Relaxed crystal structures

HfP2O7 (P21/c), relaxed in r2SCAN:
{"group": "P2_1/c", "cell": {"a": 5.36, "b": 12.884, "c": 10.101, "beta": 122.06}, "sites": [["Hf", "4e", 0.1001, 0.1485, 0.3408], ["P", "4e", 0.3165, 0.6896, 0.5678], ["P", "4e", 0.4262, 0.0267, 0.6949], ["O", "4e", 0.1145, 0.6763, 0.3936], ["O", "4e", 0.1771, 0.7457, 0.1367], ["O", "4e", 0.1775, 0.525, 0.1996], ["O", "4e", 0.3187, 0.1147, 0.5778], ["O", "4e", 0.3585, 0.575, 0.6359], ["O", "4e", 0.3874, 0.0511, 0.3268], ["O", "4e", 0.3827, 0.2296, 0.8867]]}

Hf7Nb(P2O7)8 (P1), relaxed in r2SCAN:
{"group": "P1", "cell": {"a": 10.091, "b": 13.93, "c": 10.075, "alpha": 101.86, "beta": 115.86, "gamma": 101.74}, "sites": [["Nb", "1a", 0.9782, 0.8525, 0.6354], ["Hf", "1a", 0.5223, 0.1478, 0.8637], ["Hf", "1a", 0.6232, 0.3503, 0.4649], ["Hf", "1a", 0.8756, 0.6499, 0.0363], ["Hf", "1a", 0.4774, 0.8513, 0.1361], ["Hf", "1a", 0.0234, 0.1484, 0.3633], ["Hf", "1a", 0.1257, 0.3521, 0.9655], ["Hf", "1a", 0.376, 0.6495, 0.5353], ["P", "1a", 0.8119, 0.3103, 0.2442], ["P", "1a", 0.6894, 0.6915, 0.2589], ["P", "1a", 0.2494, 0.8111, 0.3166], ["P", "1a", 0.2502, 0.1885, 0.1816], ["P", "1a", 0.1969, 0.9726, 0.5032], ["P", "1a", 0.3013, 0.0256, 0.9952], ["P", "1a", 0.0251, 0.4742, 0.2207], ["P", "1a", 0.4767, 0.5267, 0.2809], ["P", "1a", 0.3124, 0.3102, 0.7438], ["P", "1a", 0.1869, 0.6915, 0.7558], ["P", "1a", 0.7498, 0.8105, 0.8155], ["P", "1a", 0.7513, 0.1886, 0.6837], ["P", "1a", 0.6984, 0.9729, 0.0031], ["P", "1a", 0.8032, 0.0258, 0.4967], ["P", "1a", 0.5248, 0.4741, 0.721], ["P", "1a", 0.9746, 0.5271, 0.78], ["O", "1a", 0.7152, 0.3234, 0.3218], ["O", "1a", 0.7883, 0.6791, 0.1836], ["O", "1a", 0.8586, 0.8221, 0.7508], ["O", "1a", 0.6407, 0.1745, 0.747], ["O", "1a", 0.2154, 0.2536, 0.0756], ["O", "1a", 0.284, 0.7459, 0.4224], ["O", "1a", 0.784, 0.7572, 0.4304], ["O", "1a", 0.712, 0.2455, 0.0726], ["O", "1a", 0.8244, 0.4734, 0.6251], ["O", "1a", 0.674, 0.5258, 0.8774], ["O", "1a", 0.9002, 0.9721, 0.5992], ["O", "1a", 0.6002, 0.0243, 0.8988], ["O", "1a", 0.0951, 0.8823, 0.5153], ["O", "1a", 0.4001, 0.1148, 0.9785], ["O", "1a", 0.037, 0.3867, 0.1137], ["O", "1a", 0.4638, 0.6141, 0.3869], ["O", "1a", 0.8911, 0.4251, 0.2552], ["O", "1a", 0.612, 0.5762, 0.2484], ["O", "1a", 0.2851, 0.9258, 0.4214], ["O", "1a", 0.214, 0.0735, 0.0772], ["O", "1a", 0.6725, 0.9484, 0.3417], ["O", "1a", 0.8282, 0.0511, 0.1588], ["O", "1a", 0.5288, 0.4484, 0.3573], ["O", "1a", 0.972, 0.5522, 0.1443], ["O", "1a", 0.0799, 0.7714, 0.1888], ["O", "1a", 0.4198, 0.2284, 0.3092], ["O", "1a", 0.4424, 0.2703, 0.8305], ["O", "1a", 0.0589, 0.7346, 0.6721], ["O", "1a", 0.2146, 0.322, 0.8204], ["O", "1a", 0.2827, 0.6793, 0.6773], ["O", "1a", 0.3601, 0.8246, 0.2533], ["O", "1a", 0.1401, 0.1756, 0.2458], ["O", "1a", 0.7134, 0.2512, 0.5742], ["O", "1a", 0.7843, 0.7464, 0.9235], ["O", "1a", 0.2866, 0.754, 0.928], ["O", "1a", 0.2132, 0.2462, 0.5717], ["O", "1a", 0.3287, 0.4749, 0.1236], ["O", "1a", 0.1738, 0.5256, 0.3774], ["O", "1a", 0.3997, 0.9751, 0.1013], ["O", "1a", 0.101, 0.025, 0.3986], ["O", "1a", 0.5995, 0.8845, 0.0211], ["O", "1a", 0.9036, 0.1144, 0.4811], ["O", "1a", 0.5353, 0.3859, 0.6138], ["O", "1a", 0.964, 0.6149, 0.8873], ["O", "1a", 0.3915, 0.4255, 0.7567], ["O", "1a", 0.1038, 0.5764, 0.7393], ["O", "1a", 0.7848, 0.9256, 0.9199], ["O", "1a", 0.7198, 0.0733, 0.5832], ["O", "1a", 0.1733, 0.9469, 0.8397], ["O", "1a", 0.3263, 0.0502, 0.6595], ["O", "1a", 0.0324, 0.4506, 0.8575], ["O", "1a", 0.4712, 0.5521, 0.6446], ["O", "1a", 0.579, 0.771, 0.6898], ["O", "1a", 0.9209, 0.231, 0.8111], ["O", "1a", 0.9417, 0.2704, 0.3315], ["O", "1a", 0.5577, 0.729, 0.1681]]}

Hf7Ru(P2O7)8 (P1), relaxed in r2SCAN:
{"group": "P1", "cell": {"a": 9.985, "b": 13.898, "c": 9.911, "alpha": 101.85, "beta": 115.97, "gamma": 101.76}, "sites": [["Ru", "1a", 0.9859, 0.854, 0.6425], ["Hf", "1a", 0.5172, 0.1467, 0.8594], ["Hf", "1a", 0.6188, 0.3472, 0.4608], ["Hf", "1a", 0.8812, 0.652, 0.045], ["Hf", "1a", 0.4843, 0.8512, 0.1431], ["Hf", "1a", 0.018, 0.1471, 0.3589], ["Hf", "1a", 0.1247, 0.3517, 0.962], ["Hf", "1a", 0.3832, 0.6516, 0.544], ["P", "1a", 0.8082, 0.3091, 0.239], ["P", "1a", 0.7008, 0.696, 0.276], ["P", "1a", 0.257, 0.8134, 0.3265], ["P", "1a", 0.2425, 0.1842, 0.1729], ["P", "1a", 0.1853, 0.9714, 0.501], ["P", "1a", 0.3057, 0.0224, 0.998], ["P", "1a", 0.0332, 0.4769, 0.2316], ["P", "1a", 0.4755, 0.5251, 0.2768], ["P", "1a", 0.3085, 0.3083, 0.7377], ["P", "1a", 0.1887, 0.6968, 0.7606], ["P", "1a", 0.7647, 0.813, 0.8206], ["P", "1a", 0.7455, 0.1853, 0.6778], ["P", "1a", 0.6921, 0.9715, -0.0052], ["P", "1a", 0.8164, 0.023, 0.5093], ["P", "1a", 0.5308, 0.4755, 0.7311], ["P", "1a", 0.9722, 0.5269, 0.7747], ["O", "1a", 0.6988, 0.3197, 0.304], ["O", "1a", 0.8103, 0.6873, 0.21], ["O", "1a", 0.8932, 0.827, 0.7776], ["O", "1a", 0.6218, 0.1705, 0.7274], ["O", "1a", 0.2167, 0.2503, 0.0662], ["O", "1a", 0.2832, 0.7466, 0.4318], ["O", "1a", 0.7807, 0.7649, 0.4492], ["O", "1a", 0.7185, 0.2426, 0.0647], ["O", "1a", 0.8264, 0.4705, 0.6127], ["O", "1a", 0.6738, 0.5274, 0.8965], ["O", "1a", 0.9195, 0.978, 0.6278], ["O", "1a", 0.592, 0.0192, 0.8816], ["O", "1a", 0.08, 0.8782, 0.5086], ["O", "1a", 0.4087, 0.1142, 0.988], ["O", "1a", 0.0569, 0.3921, 0.1299], ["O", "1a", 0.4464, 0.6092, 0.3735], ["O", "1a", 0.8879, 0.4243, 0.2508], ["O", "1a", 0.6259, 0.5799, 0.2664], ["O", "1a", 0.2863, 0.9266, 0.433], ["O", "1a", 0.2065, 0.0683, 0.0682], ["O", "1a", 0.6917, 0.943, 0.3498], ["O", "1a", 0.8146, 0.0528, 0.1546], ["O", "1a", 0.5198, 0.4461, 0.3572], ["O", "1a", 0.985, 0.5556, 0.1522], ["O", "1a", 0.0899, 0.7739, 0.1878], ["O", "1a", 0.4109, 0.224, 0.3102], ["O", "1a", 0.4406, 0.2723, 0.8369], ["O", "1a", 0.0534, 0.7306, 0.6581], ["O", "1a", 0.1968, 0.3158, 0.8005], ["O", "1a", 0.2999, 0.6888, 0.6969], ["O", "1a", 0.3793, 0.83, 0.2755], ["O", "1a", 0.1232, 0.1714, 0.2281], ["O", "1a", 0.7147, 0.2458, 0.563], ["O", "1a", 0.7875, 0.7489, 0.9307], ["O", "1a", 0.2785, 0.7593, 0.9366], ["O", "1a", 0.2213, 0.2434, 0.5628], ["O", "1a", 0.3381, 0.4724, 0.1082], ["O", "1a", 0.1741, 0.5279, 0.3979], ["O", "1a", 0.4054, 0.9765, 0.1152], ["O", "1a", 0.0889, 0.0183, 0.3841], ["O", "1a", 0.5929, 0.8817, 0.0121], ["O", "1a", 0.9158, 0.1135, 0.4941], ["O", "1a", 0.5501, 0.3884, 0.6284], ["O", "1a", 0.9512, 0.6121, 0.8781], ["O", "1a", 0.3868, 0.425, 0.7533], ["O", "1a", 0.1079, 0.5799, 0.7424], ["O", "1a", 0.7899, 0.9276, 0.921], ["O", "1a", 0.7224, 0.0691, 0.5861], ["O", "1a", 0.1917, 0.94, 0.8369], ["O", "1a", 0.3061, 0.0524, 0.6607], ["O", "1a", 0.03, 0.4515, 0.8573], ["O", "1a", 0.4838, 0.5548, 0.6524], ["O", "1a", 0.5973, 0.7713, 0.6808], ["O", "1a", 0.9123, 0.2319, 0.8177], ["O", "1a", 0.9386, 0.2718, 0.3383], ["O", "1a", 0.5644, 0.7273, 0.1714]]}

Hf7Ru(P2O7)8 (P1), relaxed in PBE0:
{"group": "P1", "cell": {"a": 10.078, "b": 14.006, "c": 10.057, "alpha": 101.89, "beta": 115.9, "gamma": 101.75}, "sites": [["Ru", "1a", 0.98, 0.8573, 0.6355], ["Hf", "1a", 0.523, 0.1465, 0.8643], ["Hf", "1a", 0.6255, 0.3508, 0.4664], ["Hf", "1a", 0.8736, 0.6519, 0.0368], ["Hf", "1a", 0.4777, 0.8548, 0.1369], ["Hf", "1a", 0.0244, 0.1468, 0.3636], ["Hf", "1a", 0.1315, 0.3562, 0.9676], ["Hf", "1a", 0.3762, 0.6514, 0.5364], ["P", "1a", 0.8137, 0.3088, 0.2453], ["P", "1a", 0.6959, 0.6999, 0.268], ["P", "1a", 0.2492, 0.8123, 0.3167], ["P", "1a", 0.2489, 0.1889, 0.1799], ["P", "1a", 0.1933, 0.9709, 0.507], ["P", "1a", 0.2972, 0.0257, 0.9901], ["P", "1a", 0.0236, 0.4772, 0.2217], ["P", "1a", 0.4855, 0.5289, 0.285], ["P", "1a", 0.3142, 0.3082, 0.7438], ["P", "1a", 0.1831, 0.7006, 0.7526], ["P", "1a", 0.7566, 0.8126, 0.8119], ["P", "1a", 0.752, 0.1891, 0.6843], ["P", "1a", 0.7, 0.9721, 0.002], ["P", "1a", 0.8078, 0.0252, 0.5016], ["P", "1a", 0.5217, 0.4759, 0.7217], ["P", "1a", 0.9813, 0.5302, 0.7825], ["O", "1a", 0.7195, 0.3225, 0.3253], ["O", "1a", 0.7923, 0.6889, 0.1894], ["O", "1a", 0.8709, 0.8296, 0.7547], ["O", "1a", 0.643, 0.1724, 0.7489], ["O", "1a", 0.2072, 0.2529, 0.0738], ["O", "1a", 0.2889, 0.7466, 0.42], ["O", "1a", 0.7877, 0.7646, 0.4403], ["O", "1a", 0.7115, 0.2444, 0.0738], ["O", "1a", 0.8309, 0.4685, 0.6309], ["O", "1a", 0.6696, 0.5303, 0.8788], ["O", "1a", 0.9088, 0.9739, 0.6062], ["O", "1a", 0.601, 0.0238, 0.8998], ["O", "1a", 0.0896, 0.8801, 0.5168], ["O", "1a", 0.398, 0.1147, 0.9759], ["O", "1a", 0.0429, 0.3951, 0.1146], ["O", "1a", 0.4611, 0.6106, 0.3871], ["O", "1a", 0.8926, 0.4222, 0.2551], ["O", "1a", 0.6207, 0.585, 0.2576], ["O", "1a", 0.2797, 0.9234, 0.4247], ["O", "1a", 0.2135, 0.075, 0.0748], ["O", "1a", 0.6735, 0.9493, 0.3477], ["O", "1a", 0.8316, 0.0495, 0.1571], ["O", "1a", 0.5445, 0.4536, 0.3634], ["O", "1a", 0.9627, 0.5529, 0.1459], ["O", "1a", 0.0801, 0.7706, 0.1889], ["O", "1a", 0.4196, 0.2322, 0.3051], ["O", "1a", 0.445, 0.2686, 0.828], ["O", "1a", 0.0518, 0.7411, 0.6671], ["O", "1a", 0.2178, 0.3184, 0.822], ["O", "1a", 0.2795, 0.6894, 0.6745], ["O", "1a", 0.359, 0.8311, 0.2534], ["O", "1a", 0.1432, 0.1734, 0.2484], ["O", "1a", 0.703, 0.2452, 0.5673], ["O", "1a", 0.7923, 0.749, 0.92], ["O", "1a", 0.284, 0.7603, 0.9259], ["O", "1a", 0.2142, 0.2452, 0.5716], ["O", "1a", 0.3413, 0.473, 0.1255], ["O", "1a", 0.1706, 0.5305, 0.3793], ["O", "1a", 0.3963, 0.9756, 0.0962], ["O", "1a", 0.0985, 0.023, 0.4023], ["O", "1a", 0.6024, 0.8856, 0.0234], ["O", "1a", 0.9056, 0.1123, 0.4823], ["O", "1a", 0.5378, 0.3916, 0.6147], ["O", "1a", 0.9626, 0.6126, 0.889], ["O", "1a", 0.3913, 0.4231, 0.7573], ["O", "1a", 0.0984, 0.5859, 0.7332], ["O", "1a", 0.783, 0.925, 0.9155], ["O", "1a", 0.7316, 0.0746, 0.5943], ["O", "1a", 0.171, 0.9481, 0.8339], ["O", "1a", 0.3238, 0.0475, 0.6624], ["O", "1a", 0.0563, 0.4606, 0.8635], ["O", "1a", 0.4617, 0.5521, 0.6462], ["O", "1a", 0.5862, 0.7692, 0.6844], ["O", "1a", 0.9211, 0.2406, 0.8109], ["O", "1a", 0.9426, 0.2679, 0.3303], ["O", "1a", 0.5614, 0.7353, 0.1774]]}

Hf7Re(P2O7)8 (P1), relaxed in r2SCAN:
{"group": "P1", "cell": {"a": 10.037, "b": 13.91, "c": 9.992, "alpha": 101.76, "beta": 115.96, "gamma": 101.8}, "sites": [["Re", "1a", 0.9823, 0.8535, 0.639], ["Hf", "1a", 0.5201, 0.1475, 0.8611], ["Hf", "1a", 0.6217, 0.3492, 0.4626], ["Hf", "1a", 0.8784, 0.6509, 0.0393], ["Hf", "1a", 0.4812, 0.8515, 0.1392], ["Hf", "1a", 0.0203, 0.1474, 0.3612], ["Hf", "1a", 0.1249, 0.3517, 0.963], ["Hf", "1a", 0.3796, 0.6507, 0.5391], ["P", "1a", 0.8104, 0.3095, 0.2413], ["P", "1a", 0.6962, 0.6939, 0.2673], ["P", "1a", 0.2529, 0.8125, 0.3207], ["P", "1a", 0.2469, 0.1865, 0.178], ["P", "1a", 0.1907, 0.9715, 0.5023], ["P", "1a", 0.3032, 0.0243, 0.9962], ["P", "1a", 0.0291, 0.4755, 0.2255], ["P", "1a", 0.4761, 0.5261, 0.278], ["P", "1a", 0.3106, 0.309, 0.7404], ["P", "1a", 0.1876, 0.6944, 0.7572], ["P", "1a", 0.7579, 0.8123, 0.8172], ["P", "1a", 0.7484, 0.187, 0.6801], ["P", "1a", 0.6953, 0.9722, -0.0019], ["P", "1a", 0.8099, 0.0245, 0.5033], ["P", "1a", 0.5278, 0.4748, 0.7254], ["P", "1a", 0.974, 0.5271, 0.7765], ["O", "1a", 0.7066, 0.3212, 0.3119], ["O", "1a", 0.8003, 0.684, 0.1964], ["O", "1a", 0.8785, 0.8257, 0.7652], ["O", "1a", 0.6309, 0.173, 0.7364], ["O", "1a", 0.2165, 0.2523, 0.0717], ["O", "1a", 0.2831, 0.7462, 0.426], ["O", "1a", 0.7856, 0.7607, 0.4401], ["O", "1a", 0.7161, 0.2436, 0.0684], ["O", "1a", 0.8262, 0.4729, 0.6174], ["O", "1a", 0.6736, 0.5265, 0.8869], ["O", "1a", 0.911, 0.9771, 0.6162], ["O", "1a", 0.5956, 0.0214, 0.8888], ["O", "1a", 0.0915, 0.8795, 0.5161], ["O", "1a", 0.4035, 0.1145, 0.9818], ["O", "1a", 0.0466, 0.3893, 0.121], ["O", "1a", 0.4556, 0.612, 0.3795], ["O", "1a", 0.8893, 0.4246, 0.2524], ["O", "1a", 0.6198, 0.5782, 0.2568], ["O", "1a", 0.2848, 0.9262, 0.4264], ["O", "1a", 0.2106, 0.0711, 0.0731], ["O", "1a", 0.6831, 0.9451, 0.3459], ["O", "1a", 0.8214, 0.0522, 0.1557], ["O", "1a", 0.5239, 0.4472, 0.3563], ["O", "1a", 0.9788, 0.5541, 0.1477], ["O", "1a", 0.0846, 0.773, 0.1871], ["O", "1a", 0.4161, 0.2262, 0.3102], ["O", "1a", 0.4426, 0.272, 0.8345], ["O", "1a", 0.0536, 0.7302, 0.6625], ["O", "1a", 0.2054, 0.3185, 0.8097], ["O", "1a", 0.2924, 0.6844, 0.6871], ["O", "1a", 0.3699, 0.828, 0.2641], ["O", "1a", 0.1322, 0.1731, 0.2377], ["O", "1a", 0.7156, 0.2497, 0.5692], ["O", "1a", 0.7854, 0.7474, 0.9254], ["O", "1a", 0.2826, 0.7579, 0.9313], ["O", "1a", 0.2179, 0.2438, 0.5672], ["O", "1a", 0.3332, 0.4741, 0.1146], ["O", "1a", 0.1743, 0.5266, 0.3871], ["O", "1a", 0.4032, 0.9761, 0.1073], ["O", "1a", 0.0916, 0.0198, 0.3911], ["O", "1a", 0.5968, 0.8829, 0.016], ["O", "1a", 0.9084, 0.1144, 0.4867], ["O", "1a", 0.5433, 0.3875, 0.6208], ["O", "1a", 0.9579, 0.6134, 0.8819], ["O", "1a", 0.3883, 0.425, 0.7534], ["O", "1a", 0.1084, 0.5782, 0.7426], ["O", "1a", 0.7879, 0.9269, 0.9198], ["O", "1a", 0.7192, 0.0713, 0.5826], ["O", "1a", 0.1799, 0.9438, 0.8384], ["O", "1a", 0.3159, 0.0517, 0.6595], ["O", "1a", 0.0297, 0.4502, 0.8558], ["O", "1a", 0.4781, 0.5537, 0.648], ["O", "1a", 0.5893, 0.7718, 0.6829], ["O", "1a", 0.9168, 0.2304, 0.8142], ["O", "1a", 0.9411, 0.2714, 0.3353], ["O", "1a", 0.5617, 0.7286, 0.1707]]}

Hf7Ir(P2O7)8 (P1), relaxed in r2SCAN:
{"group": "P1", "cell": {"a": 9.977, "b": 13.886, "c": 9.891, "alpha": 101.8, "beta": 115.93, "gamma": 101.76}, "sites": [["Ir", "1a", 0.987, 0.8539, 0.6428], ["Hf", "1a", 0.517, 0.147, 0.8595], ["Hf", "1a", 0.6186, 0.3469, 0.4596], ["Hf", "1a", 0.8814, 0.6521, 0.0451], ["Hf", "1a", 0.4851, 0.8512, 0.1429], ["Hf", "1a", 0.0177, 0.1467, 0.358], ["Hf", "1a", 0.1237, 0.351, 0.9606], ["Hf", "1a", 0.3847, 0.6515, 0.5431], ["P", "1a", 0.8082, 0.3091, 0.238], ["P", "1a", 0.7005, 0.6957, 0.2757], ["P", "1a", 0.2572, 0.8133, 0.326], ["P", "1a", 0.2422, 0.1835, 0.1718], ["P", "1a", 0.1856, 0.9713, 0.5011], ["P", "1a", 0.3085, 0.0224, 0.9989], ["P", "1a", 0.0342, 0.477, 0.2319], ["P", "1a", 0.4749, 0.5243, 0.2745], ["P", "1a", 0.3079, 0.3082, 0.7361], ["P", "1a", 0.1895, 0.6975, 0.7603], ["P", "1a", 0.766, 0.8135, 0.8198], ["P", "1a", 0.7445, 0.1845, 0.6764], ["P", "1a", 0.6917, 0.9712, -0.0063], ["P", "1a", 0.817, 0.0219, 0.5098], ["P", "1a", 0.5317, 0.4757, 0.7314], ["P", "1a", 0.9719, 0.5268, 0.7732], ["O", "1a", 0.6975, 0.3193, 0.3017], ["O", "1a", 0.8108, 0.6878, 0.2101], ["O", "1a", 0.8995, 0.83, 0.7828], ["O", "1a", 0.6198, 0.1696, 0.7248], ["O", "1a", 0.2162, 0.2493, 0.0643], ["O", "1a", 0.2829, 0.7461, 0.4311], ["O", "1a", 0.7777, 0.7621, 0.449], ["O", "1a", 0.72, 0.2434, 0.0632], ["O", "1a", 0.8267, 0.4702, 0.6107], ["O", "1a", 0.6738, 0.5274, 0.8975], ["O", "1a", 0.9221, 0.979, 0.6321], ["O", "1a", 0.5917, 0.0192, 0.8807], ["O", "1a", 0.0779, 0.8771, 0.5055], ["O", "1a", 0.4118, 0.1155, 0.9907], ["O", "1a", 0.0572, 0.3919, 0.1298], ["O", "1a", 0.4459, 0.6087, 0.3713], ["O", "1a", 0.889, 0.4247, 0.2518], ["O", "1a", 0.6241, 0.5783, 0.262], ["O", "1a", 0.2868, 0.9263, 0.4338], ["O", "1a", 0.2079, 0.0676, 0.0684], ["O", "1a", 0.6937, 0.9411, 0.3507], ["O", "1a", 0.814, 0.0522, 0.1539], ["O", "1a", 0.5191, 0.4456, 0.3559], ["O", "1a", 0.9863, 0.5559, 0.1524], ["O", "1a", 0.0902, 0.7742, 0.1871], ["O", "1a", 0.4102, 0.2242, 0.3102], ["O", "1a", 0.4399, 0.2724, 0.8361], ["O", "1a", 0.0525, 0.7297, 0.6538], ["O", "1a", 0.1952, 0.3154, 0.798], ["O", "1a", 0.3012, 0.6898, 0.6967], ["O", "1a", 0.3798, 0.8301, 0.2754], ["O", "1a", 0.1219, 0.1705, 0.2261], ["O", "1a", 0.7144, 0.2447, 0.5608], ["O", "1a", 0.7879, 0.7489, 0.9293], ["O", "1a", 0.2776, 0.7602, 0.936], ["O", "1a", 0.2215, 0.2433, 0.5611], ["O", "1a", 0.3368, 0.4713, 0.1062], ["O", "1a", 0.1754, 0.5279, 0.3983], ["O", "1a", 0.4103, 0.9781, 0.1182], ["O", "1a", 0.0896, 0.0181, 0.3836], ["O", "1a", 0.5929, 0.8809, 0.0106], ["O", "1a", 0.9168, 0.1123, 0.4944], ["O", "1a", 0.5518, 0.3887, 0.6292], ["O", "1a", 0.95, 0.6118, 0.8763], ["O", "1a", 0.3863, 0.425, 0.752], ["O", "1a", 0.108, 0.5806, 0.7414], ["O", "1a", 0.7897, 0.9278, 0.9193], ["O", "1a", 0.7225, 0.0681, 0.5858], ["O", "1a", 0.1971, 0.9398, 0.8392], ["O", "1a", 0.305, 0.052, 0.6613], ["O", "1a", 0.0299, 0.4515, 0.8561], ["O", "1a", 0.4855, 0.5553, 0.6527], ["O", "1a", 0.6, 0.7713, 0.6777], ["O", "1a", 0.9109, 0.2315, 0.817], ["O", "1a", 0.9378, 0.2712, 0.3377], ["O", "1a", 0.5636, 0.7267, 0.1699]]}

Hf7Ta(P2O7)8 (P1), relaxed in r2SCAN:
{"group": "P1", "cell": {"a": 10.085, "b": 13.937, "c": 10.062, "alpha": 101.95, "beta": 115.83, "gamma": 101.67}, "sites": [["Ta", "1a", 0.978, 0.8528, 0.636], ["Hf", "1a", 0.5229, 0.1481, 0.8636], ["Hf", "1a", 0.6229, 0.3502, 0.4647], ["Hf", "1a", 0.8757, 0.6501, 0.0374], ["Hf", "1a", 0.4779, 0.8515, 0.1363], ["Hf", "1a", 0.0234, 0.1485, 0.3627], ["Hf", "1a", 0.1257, 0.3522, 0.9652], ["Hf", "1a", 0.3755, 0.6494, 0.5359], ["P", "1a", 0.8121, 0.3103, 0.2442], ["P", "1a", 0.6898, 0.6921, 0.2607], ["P", "1a", 0.2497, 0.8111, 0.3169], ["P", "1a", 0.2501, 0.1885, 0.1808], ["P", "1a", 0.1968, 0.9733, 0.5035], ["P", "1a", 0.3018, 0.0255, 0.9946], ["P", "1a", 0.0252, 0.4743, 0.2212], ["P", "1a", 0.4766, 0.5266, 0.2808], ["P", "1a", 0.3125, 0.31, 0.7434], ["P", "1a", 0.186, 0.6917, 0.7564], ["P", "1a", 0.7497, 0.8098, 0.8152], ["P", "1a", 0.7516, 0.1888, 0.6832], ["P", "1a", 0.6985, 0.9729, 0.0022], ["P", "1a", 0.8042, 0.0259, 0.4968], ["P", "1a", 0.5248, 0.4745, 0.722], ["P", "1a", 0.9741, 0.5269, 0.7798], ["O", "1a", 0.7144, 0.3231, 0.3209], ["O", "1a", 0.7905, 0.6803, 0.187], ["O", "1a", 0.8581, 0.8201, 0.7496], ["O", "1a", 0.6406, 0.1749, 0.7462], ["O", "1a", 0.216, 0.2538, 0.0751], ["O", "1a", 0.2837, 0.7457, 0.4224], ["O", "1a", 0.7821, 0.7581, 0.4323], ["O", "1a", 0.713, 0.2454, 0.0724], ["O", "1a", 0.8245, 0.4733, 0.6244], ["O", "1a", 0.6734, 0.5263, 0.8791], ["O", "1a", 0.9014, 0.9727, 0.5998], ["O", "1a", 0.6005, 0.0242, 0.8973], ["O", "1a", 0.0952, 0.8841, 0.5176], ["O", "1a", 0.4012, 0.1147, 0.9787], ["O", "1a", 0.0376, 0.3869, 0.1142], ["O", "1a", 0.4627, 0.6137, 0.3867], ["O", "1a", 0.8909, 0.4251, 0.2552], ["O", "1a", 0.6127, 0.5768, 0.2496], ["O", "1a", 0.2849, 0.9255, 0.4224], ["O", "1a", 0.2136, 0.0735, 0.0757], ["O", "1a", 0.6735, 0.9485, 0.3416], ["O", "1a", 0.828, 0.0512, 0.158], ["O", "1a", 0.5285, 0.4483, 0.357], ["O", "1a", 0.9722, 0.5523, 0.1449], ["O", "1a", 0.0804, 0.7715, 0.1887], ["O", "1a", 0.4195, 0.2282, 0.309], ["O", "1a", 0.4429, 0.2707, 0.8312], ["O", "1a", 0.0575, 0.7344, 0.6732], ["O", "1a", 0.2136, 0.3214, 0.8191], ["O", "1a", 0.2818, 0.6799, 0.6775], ["O", "1a", 0.3611, 0.825, 0.2544], ["O", "1a", 0.1394, 0.1755, 0.2445], ["O", "1a", 0.7138, 0.2513, 0.5736], ["O", "1a", 0.7843, 0.7463, 0.9241], ["O", "1a", 0.2863, 0.7542, 0.9289], ["O", "1a", 0.2143, 0.2458, 0.5711], ["O", "1a", 0.3292, 0.4749, 0.1227], ["O", "1a", 0.1735, 0.5255, 0.3784], ["O", "1a", 0.3994, 0.975, 0.1014], ["O", "1a", 0.1005, 0.0247, 0.3972], ["O", "1a", 0.5993, 0.8848, 0.0203], ["O", "1a", 0.9043, 0.1146, 0.4812], ["O", "1a", 0.5364, 0.3865, 0.6149], ["O", "1a", 0.9627, 0.6145, 0.887], ["O", "1a", 0.3909, 0.4254, 0.7566], ["O", "1a", 0.1038, 0.5765, 0.7399], ["O", "1a", 0.7852, 0.9252, 0.9192], ["O", "1a", 0.7203, 0.0734, 0.583], ["O", "1a", 0.175, 0.9466, 0.8384], ["O", "1a", 0.3263, 0.0515, 0.6593], ["O", "1a", 0.032, 0.4505, 0.8573], ["O", "1a", 0.4712, 0.5523, 0.6455], ["O", "1a", 0.579, 0.7707, 0.6898], ["O", "1a", 0.921, 0.2312, 0.8111], ["O", "1a", 0.9421, 0.2707, 0.3321], ["O", "1a", 0.5582, 0.7292, 0.1681]]}
